Relaxed point defects in Fe6GeSi (P4/mmm)

Each is one defect in a periodic cell, named by the atoms that it adds and removes. Nearby atoms may have rearranged, and its site needn't be the most stable one. Unless it was free, the lattice is the bulk crystal's, which may come from another functional.

One interstitial H atom (Fe24Ge4HSi4, net moment 58.9 μB), relaxed in r2SCAN with the lattice free:
33
Lattice="0.0546 7.6406 0.0006 -7.586 7.586 0 -18.9655 18.9645 6.4868" pbc="T T T"
Si -1.894 1.897 0.018
Si -5.687 5.69 0.018
Si -1.867 5.717 0.001
Fe -3.77 7.62 0
Fe -7.55 11.4 0
Fe -5.679 7.631 1.582
Fe -7.54 9.491 1.582
Fe -9.468 11.393 1.578
Fe -5.641 11.39 1.582
Fe -11.363 13.288 1.578
Fe -7.543 13.318 1.578
Fe -9.438 15.213 1.578
Fe -11.367 17.115 1.582
H -5.66 9.511 1.731
Fe -9.481 9.483 3.212
Fe -13.274 13.276 3.212
Ge -11.351 15.201 3.247
Ge -15.142 18.991 3.247
Ge -15.168 15.174 3.254
Ge -11.324 19.018 3.255
Fe -17.039 20.889 3.254
Fe -13.246 17.096 3.414
Fe -15.177 17.087 4.928
Fe -17.05 18.942 4.88
Fe -18.986 20.878 4.88
Fe -15.093 20.9 4.88
Fe -20.842 22.752 4.928
Fe -17.028 22.836 4.88
Fe -18.902 24.691 4.928
Fe -20.823 26.612 4.928
Si -24.626 28.475 6.285
Fe -18.959 18.97 6.475
Fe -22.706 30.394 6.476

One Fe vacancy (Fe47Ge8Si8, net moment 114.7 μB), relaxed in r2SCAN:
63
Lattice="0 8.3333 -5.3627 8.3333 0 -5.3627 0 -8.3333 -5.3627" pbc="T T T"
Fe 4.175 -2.083 -12.05
Fe 6.381 -4.157 -11.993
Fe 6.259 0.001 -12.048
Fe 6.221 4.175 -12.003
Fe 4.233 -4.158 -10.738
Si 2.108 -2.05 -10.739
Si 6.22 -2.045 -10.738
Fe 4.165 0.009 -10.738
Si 2.113 2.062 -10.739
Si 6.228 2.069 -10.738
Fe 6.382 -4.159 -9.485
Fe 6.221 4.176 -9.474
Fe 4.175 -2.083 -9.426
Fe 2.073 0.017 -9.428
Fe 6.258 0.001 -9.426
Fe 4.158 2.102 -9.427
Ge 4.167 -4.158 -8.057
Fe 2.075 -2.081 -8.065
Ge 0 0.007 -8.057
Ge 4.164 0.01 -8.057
Fe 6.257 2.101 -8.065
Ge 4.166 4.175 -8.057
Fe 6.257 6.253 -8.065
Fe 6.257 -6.235 -8.049
Fe 6.258 -2.084 -8.049
Fe 2.076 2.098 -8.049
Ge 0 4.174 -7.963
Fe 2.074 -8.316 -6.689
Fe 4.159 -6.232 -6.687
Fe 4.158 -2.083 -6.688
Fe 2.074 0.001 -6.685
Fe 6.258 0.017 -6.689
Fe 4.174 2.102 -6.687
Fe 0 -6.111 -6.63
Fe 1.952 -4.157 -6.63
Fe 0 -2.207 -6.63
Fe 0 2.062 -6.643
Fe 2.112 4.175 -6.64
Fe 0 6.286 -6.638
Fe 0 -8.258 -5.377
Fe 4.1 -4.158 -5.376
Si 6.225 -2.05 -5.376
Si 2.113 -2.045 -5.375
Fe 0 -0.057 -5.375
Fe 4.167 0.009 -5.376
Si 2.105 2.069 -5.376
Si 6.22 2.062 -5.377
Fe 0 4.17 -5.375
Fe 0 -6.11 -4.121
Fe 1.951 -4.159 -4.122
Fe 0 -2.207 -4.121
Fe 4.158 -2.083 -4.064
Fe 2.075 0.001 -4.063
Fe 6.26 0.017 -4.065
Fe 0 2.062 -4.109
Fe 4.175 2.102 -4.065
Fe 2.112 4.176 -4.111
Fe 0 6.286 -4.114
Ge 0 4.173 -2.787
Fe 2.075 -2.084 -2.687
Ge 0 0.007 -2.694
Ge 4.169 0.01 -2.694
Fe 2.076 2.101 -2.703

One Ge vacancy (Fe48Ge7Si8, net moment 117.7 μB), relaxed in r2SCAN:
63
Lattice="0 8.3333 -5.3627 8.3333 0 -5.3627 0 -8.3333 -5.3627" pbc="T T T"
Fe 6.328 -2.086 -13.436
Fe 6.268 -4.148 -12.064
Fe 6.283 -0.001 -12.096
Fe 4.154 -2.081 -12.025
Fe 2.061 -0.012 -11.963
Fe 4.194 2.082 -12.022
Fe 6.265 4.173 -11.991
Fe 4.199 -4.167 -10.727
Si 6.202 -2.066 -10.713
Fe 4.22 0.002 -10.723
Si 6.271 2.049 -10.711
Si 6.383 6.233 -10.696
Fe 6.26 -4.143 -9.427
Fe 4.096 -2.08 -9.418
Fe 2.115 0.02 -9.404
Fe 6.272 -0.005 -9.406
Fe 4.177 2.082 -9.418
Fe 6.225 4.131 -9.415
Fe 4.237 6.254 -9.418
Fe 6.267 -6.218 -8.051
Ge 0 -3.969 -8.086
Fe 2.006 -2.086 -8.074
Fe 6.213 -2.078 -8.053
Fe 0 -0.027 -8.076
Fe 2.067 2.115 -8.051
Fe 2.12 6.255 -8.053
Fe 2.097 -6.281 -8.02
Ge 4.193 -4.168 -8.037
Ge 4.223 0.004 -8.03
Fe 6.237 2.053 -8.02
Ge 4.14 4.165 -8.037
Fe 2.065 -4.148 -6.701
Fe 4.179 -2.081 -6.663
Fe 2.051 -0.001 -6.734
Fe 0 2.092 -6.681
Fe 4.139 2.082 -6.659
Fe 0 -6.263 -6.632
Fe 0 -2 -6.585
Fe 6.273 -0.012 -6.601
Fe 2.069 4.173 -6.628
Si 2.121 -6.207 -5.371
Fe 0 -4.172 -5.371
Fe 4.135 -4.167 -5.364
Si 2.132 -2.066 -5.35
Fe 4.114 0.002 -5.361
Si 6.212 2.127 -5.371
Fe 0 0.091 -5.326
Si 2.062 2.049 -5.348
Fe 0 4.256 -5.326
Si 1.95 6.233 -5.333
Fe 0 8.098 -5.318
Fe 0 -6.32 -4.111
Fe 2.074 -4.143 -4.065
Fe 0 -2.067 -4.062
Fe 4.157 2.082 -4.055
Fe 2.109 4.131 -4.053
Fe 2.061 -0.005 -4.043
Fe 6.219 0.02 -4.041
Fe 0 2.177 -3.993
Ge 0 -4.203 -2.71
Ge 0 0.03 -2.671
Ge 4.11 0.004 -2.667
Fe 0 -2.111 -1.438

One Si vacancy (Fe48Ge8Si7, net moment 117.9 μB), relaxed in r2SCAN:
63
Lattice="0 8.3333 -5.3627 8.3333 0 -5.3627 0 -8.3333 -5.3627" pbc="T T T"
Ge 8.329 -0.056 -13.397
Fe 4.152 2.083 -12.055
Fe 6.231 -4.141 -12.031
Fe 8.307 -2.17 -12.025
Fe 4.141 -2.076 -12.024
Fe 2.108 -0.031 -12.037
Fe 6.258 0.011 -12.035
Fe 6.258 4.156 -12.035
Si 6.432 -6.25 -10.763
Si 6.22 -2.048 -10.726
Fe 4.199 0.016 -10.725
Fe 8.329 -0.046 -10.74
Si 6.258 2.083 -10.746
Fe 4.199 4.15 -10.725
Fe 8.329 4.212 -10.74
Si 6.22 6.215 -10.726
Fe 6.267 -4.178 -9.47
Fe 4.141 -2.074 -9.434
Fe 8.308 -2.072 -9.422
Fe 2.078 0.012 -9.448
Fe 6.274 0.009 -9.386
Fe 4.216 2.083 -9.401
Fe 6.274 4.157 -9.386
Fe 8.308 6.238 -9.422
Fe 0.066 2.083 -9.308
Ge 4.194 -4.158 -8.063
Fe 2.062 -2.061 -8.052
Fe 6.225 -2.11 -8.052
Fe 6.225 6.277 -8.052
Ge 4.194 8.324 -8.063
Fe 6.25 -6.25 -8.045
Ge 8.329 -4.11 -8.034
Ge 4.153 -0.007 -8.04
Fe 2.166 2.083 -8
Fe 6.351 2.083 -8.028
Ge 4.153 4.173 -8.04
Fe 2.108 -4.135 -6.674
Fe 4.141 -2.091 -6.661
Fe 8.307 -1.996 -6.662
Fe 2.075 0.008 -6.67
Fe 6.231 -0.025 -6.668
Fe 0.034 2.083 -6.678
Fe 2.075 4.159 -6.67
Fe 4.275 2.083 -6.638
Fe 0.001 -8.227 -5.395
Fe 2.059 -6.25 -5.4
Fe 0.001 -4.273 -5.395
Si 2.051 -2.043 -5.36
Fe 4.138 -0.016 -5.362
Si 2.145 2.083 -5.38
Fe 4.138 4.183 -5.362
Si 2.051 6.21 -5.36
Fe 0.026 2.083 -4.187
Fe 2.078 -4.178 -4.085
Fe 4.141 -2.092 -4.071
Fe 6.267 0.011 -4.107
Fe 4.206 2.083 -4.075
Fe 2.067 0.01 -4.037
Fe 2.067 4.156 -4.037
Fe 2.062 -2.105 -2.69
Fe 2.018 2.083 -2.716
Ge 0.01 0.169 -2.635
Ge 0.01 3.997 -2.635
